Relaxed crystal structures

HfTaMoSe6 (P63/m), relaxed in r2SCAN+rVV10:
{"group": "P6_3/m", "cell": {"a": 6.054, "c": 12.935}, "sites": [["Hf", "2a", 0, 0, 0.25], ["Ta", "2c", "1/3", "2/3", 0.25], ["Mo", "2d", "2/3", "1/3", 0.25], ["Se", "12i", 0.0001, 0.3435, 0.6218]]}

HfTaMoSe6 (C2), relaxed in r2SCAN+rVV10:
{"group": "C2", "cell": {"a": 6.703, "b": 11.606, "c": 32.274, "beta": 91.73}, "sites": [["Ta", "2a", 0, 0, 0], ["Ta", "2a", 0, 0.5, 0], ["Mo", "4c", 0.25, 0.243, 0], ["Se", "4c", 0.2576, 0.0805, 0.0526], ["Se", "4c", 0.7576, 0.0805, 0.0526], ["Se", "4c", 0.0074, 0.3282, 0.0508], ["Se", "4c", 0.5074, 0.3282, 0.0508], ["Ta", "4c", 0.2804, 0.0728, 0.2018], ["Ta", "4c", 0.7804, 0.0741, 0.2018], ["Mo", "4c", 0.031, 0.3309, 0.2016], ["Mo", "4c", 0.5294, 0.3309, 0.2016], ["Se", "4c", 0.0224, 0.9933, 0.1492], ["Se", "4c", 0.523, 0.9933, 0.1492], ["Se", "4c", 0.2728, 0.245, 0.1509], ["Se", "4c", 0.7728, 0.2457, 0.1509], ["Se", "4c", 0.0374, 0.9931, 0.2545], ["Se", "4c", 0.5388, 0.9931, 0.2545], ["Se", "4c", 0.2875, 0.2446, 0.2523], ["Se", "4c", 0.7874, 0.2463, 0.2523], ["Hf", "4c", -0.0139, -0.0031, 0.4057], ["Hf", "4c", -0.0138, 0.3303, 0.4051], ["Hf", "4c", -0.0137, 0.6634, 0.4053], ["Se", "4c", 0.6588, -0.0032, 0.4522], ["Se", "4c", 0.6602, 0.3299, 0.452], ["Se", "4c", 0.66, 0.6638, 0.452], ["Se", "4c", 0.3122, -0.0031, 0.3586], ["Se", "4c", 0.313, 0.331, 0.3588], ["Se", "4c", 0.3129, 0.6626, 0.3588]]}

HfTaMoSe6 (P3), relaxed in r2SCAN+rVV10:
{"group": "P3", "cell": {"a": 10.663, "c": 6.303}, "sites": [["Mo", "3d", 0.0933, 0.1822, 0.5], ["Ta", "3d", 0.4633, 0.8872, 0.5003], ["Hf", "3d", 0.776, 0.5671, 0.5042], ["Se", "1a", 0, 0, 0.7875], ["Se", "1b", "1/3", "2/3", 0.7567], ["Se", "1c", "2/3", "1/3", 0.7485], ["Se", "3d", 0.3247, -0.0114, 0.7457], ["Se", "3d", 0.671, -0.0054, 0.7576], ["Se", "3d", 0.215, 0.1054, 0.2302], ["Se", "3d", 0.5643, 0.7769, 0.2602], ["Se", "3d", 0.8964, 0.4507, 0.2471]]}

HfTaMoSe6 (P-1), relaxed in r2SCAN+rVV10:
{"group": "P-1", "cell": {"a": 7.121, "b": 18.333, "c": 6.351, "alpha": 89.41, "beta": 89.41, "gamma": 89.82}, "sites": [["Mo", "2i", 0.1677, 0.066, 0.0026], ["Mo", "2i", 0.5916, 0.0697, 0.0063], ["Ta", "2i", 0.3785, 0.2241, 0.0146], ["Ta", "2i", 0.8777, 0.2309, -0.0037], ["Hf", "2i", 0.1256, 0.4108, 0.0127], ["Hf", "2i", 0.625, 0.4109, 0.0122], ["Se", "2i", 0.3768, 0.0211, 0.2853], ["Se", "2i", 0.8712, 0.0311, 0.2491], ["Se", "2i", 0.3767, 0.1308, 0.7339], ["Se", "2i", 0.8825, 0.1248, 0.7685], ["Se", "2i", 0.1242, 0.1814, 0.2638], ["Se", "2i", 0.6263, 0.1826, 0.2662], ["Se", "2i", 0.1294, 0.2931, 0.7665], ["Se", "2i", 0.6272, 0.2927, 0.7664], ["Se", "2i", 0.374, 0.348, 0.2558], ["Se", "2i", 0.8739, 0.3489, 0.2585], ["Se", "2i", 0.3775, 0.4696, 0.7515], ["Se", "2i", 0.8775, 0.4696, 0.7517]]}

TaMoSe4 (Pmmn), relaxed in r2SCAN+rVV10:
{"group": "Pmmn", "origin": 2, "cell": {"a": 3.391, "b": 12.961, "c": 5.872}, "sites": [["Ta", "2a", 0.25, 0.25, 0.0743], ["Mo", "2b", 0.25, 0.75, 0.4118], ["Se", "4e", 0.25, 0.1247, 0.4177], ["Se", "4e", 0.25, 0.6203, 0.0869]]}

HfTaMoSe6 (P312), relaxed in r2SCAN+rVV10:
{"group": "P312", "cell": {"a": 6.692, "c": 32.325}, "sites": [["Mo", "1a", 0, 0, 0], ["Mo", "3j", 0.5, 0.5, 0], ["Se", "2i", "2/3", "1/3", 0.0508], ["Se", "6l", 0.1666, 0.3332, 0.0508], ["Mo", "2i", "2/3", "1/3", 0.2011], ["Ta", "6l", 0.17, 0.3378, 0.2013], ["Se", "2g", 0, 0, 0.1495], ["Se", "6l", 0.5025, 0.4987, 0.1492], ["Se", "2g", 0, 0, 0.2534], ["Se", "6l", 0.5036, 0.4994, 0.2534], ["Hf", "2g", 0, 0, 0.4059], ["Hf", "2h", "1/3", "2/3", 0.4053], ["Hf", "2i", "2/3", "1/3", 0.4051], ["Se", "6l", 0.3344, 0.0001, 0.4521], ["Se", "6l", 0.6681, -0.0002, 0.3588]]}

HfTaMoSe6 (Pm), relaxed in r2SCAN+rVV10:
{"group": "Pm", "cell": {"a": 6.069, "b": 3.501, "c": 19.234, "beta": 90.04}, "sites": [["Ta", "1a", 0.007, 0, 0.1667], ["Mo", "1b", 0.4955, 0.5, 0.1666], ["Se", "1b", 0.1692, 0.5, 0.0815], ["Se", "1b", 0.1699, 0.5, 0.252], ["Se", "1a", 0.6659, 0, 0.0841], ["Se", "1a", 0.6657, 0, 0.2494], ["Ta", "1b", 0.16, 0.5, 0.5002], ["Mo", "1a", 0.6719, 0, 0.5003], ["Se", "1a", 0.9974, 0, 0.415], ["Se", "1a", 0.998, 0, 0.5856], ["Se", "1b", 0.5012, 0.5, 0.4176], ["Se", "1b", 0.5014, 0.5, 0.5829], ["Hf", "1a", 0.0002, 0, 0.8373], ["Hf", "1b", 0.5002, 0.5, 0.8371], ["Se", "1b", 0.1667, 0.5, 0.7507], ["Se", "1a", 0.6669, 0, 0.7506], ["Se", "1a", 0.3339, 0, 0.9235], ["Se", "1b", 0.8334, 0.5, 0.9238]]}

TaMoSe4 (Pmmn), no spin, relaxed in r2SCAN+rVV10:
{"group": "Pmmn", "origin": 2, "cell": {"a": 3.387, "b": 12.919, "c": 5.873}, "sites": [["Ta", "2a", 0.25, 0.25, 0.0791], ["Mo", "2b", 0.25, 0.75, 0.4139], ["Se", "4e", 0.25, 0.1236, 0.42], ["Se", "4e", 0.25, 0.6209, 0.086]]}

HfTaMoSe6 (P3), relaxed in r2SCAN+rVV10:
{"group": "P3", "cell": {"a": 6.692, "c": 32.914}, "sites": [["Mo", "1a", 0, 0, 0], ["Mo", "3d", 0.5002, 0.4998, 0], ["Se", "1c", "2/3", "1/3", 0.0501], ["Se", "3d", 0.1658, 0.3335, 0.0499], ["Se", "1c", "2/3", "1/3", 0.9499], ["Se", "3d", 0.1676, 0.3335, 0.9501], ["Hf", "1a", 0, 0, 0.1995], ["Hf", "1b", "1/3", "2/3", 0.2003], ["Hf", "1c", "2/3", "1/3", 0.2012], ["Se", "3d", 0.3305, -0.0012, 0.2461], ["Se", "3d", 0.6655, 0.0017, 0.1545], ["Mo", "1c", "2/3", "1/3", 0.4005], ["Ta", "3d", 0.1679, 0.3381, 0.4004], ["Se", "1a", 0, 0, 0.3493], ["Se", "3d", 0.5006, 0.4964, 0.3493], ["Se", "1a", 0, 0, 0.4512], ["Se", "3d", 0.5014, 0.4974, 0.4517], ["Mo", "1a", 0, 0, 0.5992], ["Ta", "3d", 0.4988, 0.9952, 0.5993], ["Se", "1c", "2/3", "1/3", 0.5485], ["Se", "3d", 0.1653, 0.836, 0.5481], ["Se", "1c", "2/3", "1/3", 0.6504], ["Se", "3d", 0.1661, 0.8369, 0.6505], ["Hf", "1a", 0, 0, 0.7996], ["Hf", "1b", "1/3", "2/3", 0.7996], ["Hf", "1c", "2/3", "1/3", 0.7995], ["Se", "3d", 0.334, 0.0006, 0.8454], ["Se", "3d", 0.6667, 0.0004, 0.7537]]}

HfTaMoSe6 (P-1), relaxed in r2SCAN+rVV10:
{"group": "P-1", "cell": {"a": 7.156, "b": 9.406, "c": 6.251, "alpha": 89.82, "beta": 89.95, "gamma": 100.65}, "sites": [["Hf", "1c", 0, 0.5, 0], ["Hf", "1e", 0.5, 0.5, 0], ["Ta", "2i", 0.191, 0.1543, -0.0065], ["Mo", "2i", 0.6315, 0.1327, 0.0014], ["Se", "2i", 0.3826, 0.0547, 0.2836], ["Se", "2i", 0.8872, 0.0592, 0.25], ["Se", "2i", 0.4456, 0.2711, 0.7393], ["Se", "2i", 0.9379, 0.2615, 0.7663], ["Se", "2i", 0.2226, 0.3802, 0.2553], ["Se", "2i", 0.7175, 0.3751, 0.2482]]}

TaMoSe4 (P-1), relaxed in r2SCAN+rVV10:
{"group": "P-1", "cell": {"a": 6.908, "b": 11.956, "c": 6.465, "alpha": 89.05, "beta": 89.89, "gamma": 89.64}, "sites": [["Mo", "2i", 0.1838, 0.1271, 0.0094], ["Mo", "2i", 0.5858, 0.1058, -0.0071], ["Ta", "2i", 0.3617, 0.345, -0.005], ["Ta", "2i", 0.8657, 0.3576, 0.9802], ["Se", "2i", 0.3754, 0.0353, 0.2843], ["Se", "2i", 0.8793, 0.0387, 0.2225], ["Se", "2i", 0.3868, 0.2051, 0.7145], ["Se", "2i", 0.8808, 0.1952, 0.7608], ["Se", "2i", 0.1212, 0.2857, 0.2637], ["Se", "2i", 0.6299, 0.2789, 0.2463], ["Se", "2i", 0.1302, 0.459, 0.7631], ["Se", "2i", 0.626, 0.4648, 0.77]]}

HfTaMoSe6 (P-1), relaxed in r2SCAN+rVV10:
{"group": "P-1", "cell": {"a": 8.868, "b": 9.414, "c": 11.354, "alpha": 82.48, "beta": 87.86, "gamma": 62.3}, "sites": [["Hf", "2i", 0.0536, 0.1573, 0.4543], ["Hf", "2i", 0.1311, 0.5062, 0.3725], ["Ta", "2i", 0.2401, 0.8269, 0.2608], ["Ta", "2i", 0.3133, 0.1876, 0.1812], ["Mo", "2i", 0.4, 0.5134, 0.0968], ["Mo", "2i", 0.4615, 0.7915, 0.0439], ["Se", "2i", 0.0389, 0.1368, 0.2262], ["Se", "2i", 0.0571, 0.1865, 0.6868], ["Se", "2i", 0.1107, 0.4784, 0.1419], ["Se", "2i", 0.1523, 0.5232, 0.5991], ["Se", "2i", 0.1678, 0.8073, 0.0545], ["Se", "2i", 0.242, 0.8511, 0.5027], ["Se", "2i", 0.2859, 0.1244, 0.9828], ["Se", "2i", 0.3165, 0.4876, 0.8954], ["Se", "2i", 0.3321, 0.1903, 0.416], ["Se", "2i", 0.4103, 0.7959, 0.823], ["Se", "2i", 0.4156, 0.5294, 0.3317], ["Se", "2i", 0.498, 0.1396, 0.7476]]}
